Relaxed structures: Si0.625Ge0.375/Si0.9375Ge0.0625 on Si(001)

Each layer is strained to the substrate's lattice, and an alloy is one quasirandom cell.

A superlattice of the two layers (Ge18Si78), relaxed in r2SCAN:
96
Lattice="7.682 0 0 0 7.682 0 0 0 33.0413" pbc="T T T"
Si 0.002 0.002 0.709
Ge 3.84 0.005 0.716
Si 0.03 3.839 0.689
Ge 3.809 3.837 0.693
Si 1.89 0.003 2.1
Si 5.792 0.022 2.092
Si 1.89 3.838 2.111
Ge 5.793 3.817 2.088
Si 1.902 1.913 3.472
Si 5.779 1.895 3.491
Si 1.904 5.768 3.459
Ge 5.776 5.786 3.5
Si 3.838 1.91 4.808
Si 3.802 5.769 4.829
Si 0.003 1.911 4.872
Si 0.039 5.768 4.882
Ge 3.834 0.003 6.24
Si 0.028 3.842 6.221
Ge 3.809 3.836 6.21
Si 0.007 7.678 6.249
Si 1.894 0.022 7.628
Si 1.893 3.818 7.627
Ge 5.786 3.874 7.623
Si 5.787 7.653 7.625
Si 1.902 1.916 8.99
Ge 5.779 1.896 9.02
Ge 1.93 5.765 9.013
Si 5.754 5.788 9.042
Ge 3.801 1.913 10.402
Si 3.857 5.773 10.409
Ge 0.041 1.914 10.468
Ge 7.665 5.77 10.472
Ge 3.81 3.867 11.824
Si 0.011 0.004 11.889
Si 0.029 3.84 11.86
Ge 3.832 7.66 11.856
Si 5.781 0.026 13.235
Ge 5.781 3.813 13.236
Si 1.902 3.852 13.257
Si 1.903 7.673 13.267
Si 1.919 1.922 14.612
Si 5.762 1.894 14.64
Si 1.913 5.761 14.634
Ge 5.769 5.789 14.642
Si 0.006 1.916 15.991
Si 3.835 1.916 15.986
Si 0.026 5.765 16.025
Si 3.815 5.765 16.009
Si 0.01 0.007 17.371
Si 3.831 0.004 17.363
Si 0.001 3.833 17.36
Si 3.84 3.836 17.351
Si 1.923 0.006 18.737
Si 5.759 0.001 18.717
Si 1.923 3.835 18.714
Si 5.759 3.84 18.717
Si 1.925 1.929 20.086
Si 5.758 1.92 20.081
Si 1.922 5.753 20.077
Si 5.76 5.761 20.081
Si 0.001 1.926 21.434
Si 3.84 1.926 21.447
Si 0.003 5.756 21.44
Si 3.838 5.756 21.442
Si 0.023 0.005 22.783
Si -0.001 3.836 22.806
Si 3.842 3.842 22.815
Si 3.818 7.681 22.792
Si 1.917 0.004 24.169
Ge 5.765 0.003 24.172
Si 1.917 3.837 24.171
Si 5.765 3.837 24.173
Si 1.921 1.921 25.542
Si 5.785 5.736 25.542
Si 1.898 5.761 25.52
Si 5.761 1.946 25.563
Si 0.004 1.926 26.909
Si 3.838 1.926 26.917
Si 0.004 5.756 26.908
Ge 3.838 5.757 26.915
Si 3.845 0.024 28.294
Si 7.679 0 28.262
Si 0.006 3.841 28.275
Si 3.836 3.817 28.306
Si 1.911 0.002 29.629
Si 5.772 0.004 29.644
Si 5.771 3.837 29.644
Si 1.912 3.839 29.652
Si 1.908 1.911 30.997
Si 5.775 1.921 31.011
Si 1.914 5.77 30.999
Si 5.77 5.761 31.005
Si 3.834 1.915 32.334
Si 3.838 5.768 32.343
Si 0.009 1.916 32.382
Si 0.004 5.767 32.38
